Relaxed structures: Fm-3m NbN(100) on F-43m GaSb(100)

4 cells of NbN(100) on 2 of GaSb(100), with [01-1] along [001]; the film is strained by −1.9% and −1.9% in the plane and +0.9% along its normal. The learned potential PET-MAD placed the film on the substrate, for up to three pairs of terminations. DFT then relaxed up to 6 Å on each side of the interface, with the rest of the substrate held and the rest of the film rigid, and the same atoms of each slab alone.

The interface (16 Ga, 24 N, 24 Nb and 16 Sb atoms), relaxed in r2SCAN+rVV10:
80
Lattice="4.3202 4.3202 0 -4.3202 4.3202 0 0 0 50.4" pbc="T T F"
Ga -4.312 4.32 7.286
Sb -1.821 4.32 7.401
Sb 1.836 4.323 7.406
Ga -2.161 2.16 9.011
Ga 2.159 2.159 9.008
Sb 0 2.151 10.583
Sb -0.001 6.491 10.582
Ga 0 0 12.101
Ga 0 4.32 12.101
Sb -2.16 4.32 13.629
Sb 2.16 4.32 13.629
Ga -2.16 2.16 15.156
Ga 2.16 2.16 15.156
Sb 0 2.16 16.684
Sb 0 6.48 16.684
Ga 0 0 18.211
Ga 0 4.32 18.211
Sb -2.16 4.32 19.738
Sb 2.16 4.32 19.738
Ga -2.16 2.16 21.266
Ga 2.16 2.16 21.266
Sb 0 2.16 22.793
Sb 0 6.48 22.793
Ga 0 0 24.321
Ga 0 4.32 24.321
Sb 2.144 4.327 25.827
Sb -2.144 4.323 25.856
Ga 2.153 2.198 27.388
Ga 2.157 6.453 27.397
Sb 0.02 1.886 28.91
Sb 0.01 6.727 28.911
Ga -0.92 4.305 29.518
N -2.149 6.447 31.747
N 2.165 6.426 31.736
N -4.308 4.315 31.754
N 0.027 4.313 31.759
Nb 0.014 2.122 31.886
Nb -2.18 4.273 31.929
Nb 0.013 6.502 31.881
Nb 2.195 4.281 31.998
Nb -2.154 2.235 33.956
Nb 2.156 2.209 33.96
Nb -0.006 4.192 33.957
Nb 0.003 8.52 33.978
N 2.157 4.38 34.134
N 0 2.039 34.16
N -2.15 4.383 34.158
N 0.004 6.36 34.153
N -2.153 2.233 36.258
N 2.168 2.232 36.262
N 0.012 4.192 36.255
N 0.014 8.515 36.27
Nb 0.003 2.03 36.417
Nb -2.145 4.401 36.42
Nb 2.17 4.399 36.425
Nb 0.008 6.342 36.412
N 0.007 2.132 38.555
N -2.153 4.292 38.555
Nb 0.008 4.293 38.554
N 2.168 4.292 38.555
Nb -2.152 6.453 38.554
N 0.008 6.452 38.555
Nb 2.168 6.453 38.554
Nb 0.008 8.613 38.554
N 0.013 4.293 40.728
N -2.148 6.453 40.728
N 2.173 6.453 40.728
N 0.012 8.613 40.728
Nb 0.013 2.134 40.937
Nb -2.147 4.294 40.937
Nb 2.173 4.294 40.937
Nb 0.013 6.454 40.937
Nb 0.019 4.291 42.868
Nb -2.141 6.451 42.868
Nb 2.179 6.451 42.868
Nb 0.019 8.612 42.868
N 0.019 2.132 43.163
N -2.141 4.292 43.163
N 2.18 4.292 43.163
N 0.019 6.452 43.163

The strained slab of Fm-3m NbN(100) alone (24 N and 24 Nb atoms), relaxed in r2SCAN+rVV10:
48
Lattice="4.3202 4.3202 0 -4.3202 4.3202 0 0 0 25.6" pbc="T T F"
N 2.042 2.136 7.03
N -0.118 4.302 7.03
N 4.203 4.302 7.03
N 2.042 6.456 7.03
Nb -0.118 2.145 7.377
Nb -2.278 4.293 7.377
Nb 2.042 4.293 7.377
Nb -0.118 6.465 7.377
Nb 2.045 2.227 9.341
Nb -0.116 4.211 9.341
Nb 4.205 4.211 9.34
Nb 2.045 6.547 9.341
N -0.115 2.051 9.501
N -2.276 4.386 9.501
N 2.045 4.386 9.501
N -0.115 6.371 9.501
N 2.045 2.238 11.604
N -0.117 4.201 11.605
N 2.046 6.558 11.604
N -0.117 8.521 11.604
Nb -0.115 2.032 11.784
Nb -2.277 4.408 11.786
Nb 2.043 4.408 11.786
Nb -0.115 6.352 11.784
N -0.122 2.134 13.91
Nb 2.039 2.135 13.909
N -2.283 4.294 13.91
Nb -0.122 4.295 13.909
N 2.038 4.294 13.91
Nb 4.199 4.295 13.909
N -0.122 6.454 13.91
Nb 2.039 6.455 13.909
N 2.043 2.136 16.082
N -0.117 4.296 16.082
N 4.203 4.296 16.082
N 2.043 6.456 16.082
Nb -0.117 2.136 16.291
Nb -2.277 4.297 16.291
Nb 2.043 4.297 16.291
Nb -0.117 6.457 16.291
Nb 2.049 2.134 18.223
Nb -0.111 4.294 18.223
Nb 4.209 4.294 18.223
Nb 2.049 6.454 18.223
N -0.11 2.135 18.517
N -2.271 4.295 18.517
N 2.05 4.295 18.517
N -0.11 6.455 18.517

The interface (16 Ga, 24 N, 24 Nb and 16 Sb atoms), relaxed in r2SCAN+rVV10:
80
Lattice="4.3202 4.3202 0 -4.3202 4.3202 0 0 0 51.2" pbc="T T F"
Sb 2.071 4.321 6.875
Ga 2.164 2.728 8.861
Ga 2.168 5.904 8.863
Sb 0.003 2.159 10.284
Sb 0.004 6.491 10.28
Ga -4.298 4.324 11.836
Ga -0.023 4.326 11.825
Sb -2.16 4.32 13.364
Sb 2.16 4.32 13.364
Ga -2.16 2.16 14.892
Ga 2.16 2.16 14.892
Sb 0 2.16 16.419
Sb 0 6.48 16.419
Ga 0 0 17.947
Ga 0 4.32 17.947
Sb -2.16 4.32 19.474
Sb 2.16 4.32 19.474
Ga -2.16 2.16 21.002
Ga 2.16 2.16 21.002
Sb 0 2.16 22.529
Sb 0 6.48 22.529
Ga 0 0 24.056
Ga 0 4.32 24.056
Sb -2.16 4.32 25.584
Sb 2.16 4.32 25.584
Ga -2.144 6.468 27.072
Ga 2.074 6.485 27.149
Sb 0.044 2.332 28.651
Sb -0.082 6.613 28.687
Ga 2.971 4.397 30.043
Ga 0.19 4.469 30.275
Sb -2.832 5.007 30.59
N 2.164 4.348 32.776
N -0.02 6.54 32.751
Nb 2.157 2.219 33.107
Nb 4.253 4.301 33.054
Nb 0.076 4.451 33.06
N -0.036 2.226 33.218
Nb 2.102 6.468 33.202
N -2.147 4.345 33.272
Nb 2.13 4.383 35.081
Nb -0.011 6.514 35.072
N -2.167 2.225 35.339
N 2.175 2.241 35.284
N 4.277 4.348 35.252
Nb 0.026 2.188 35.393
Nb -2.21 4.413 35.438
N -0.03 4.36 35.37
N 2.233 4.266 37.398
N -0.104 6.609 37.401
Nb 0.082 0.137 37.51
Nb 2.05 2.1 37.517
N -0.132 2.314 37.566
N -2.062 4.237 37.592
Nb 0.11 4.482 37.606
Nb 2.016 6.384 37.626
N -0.01 0.05 39.721
N -2.17 2.21 39.721
Nb -0.009 2.21 39.72
N 2.15 2.21 39.721
Nb -2.169 4.37 39.72
N -0.01 4.37 39.721
Nb 2.151 4.37 39.72
Nb -0.009 6.531 39.72
N -0.005 2.211 41.893
N -2.165 4.371 41.893
N 2.155 4.371 41.893
N -0.005 6.531 41.893
Nb -0.005 0.052 42.102
Nb -2.165 2.212 42.102
Nb 2.156 2.212 42.102
Nb -0.004 4.372 42.102
Nb 0.002 2.209 44.033
Nb -2.158 4.369 44.033
Nb 2.162 4.369 44.033
Nb 0.002 6.529 44.033
N 0.002 0.05 44.328
N -2.158 2.21 44.328
N 2.162 2.21 44.328
N 0.002 4.37 44.328
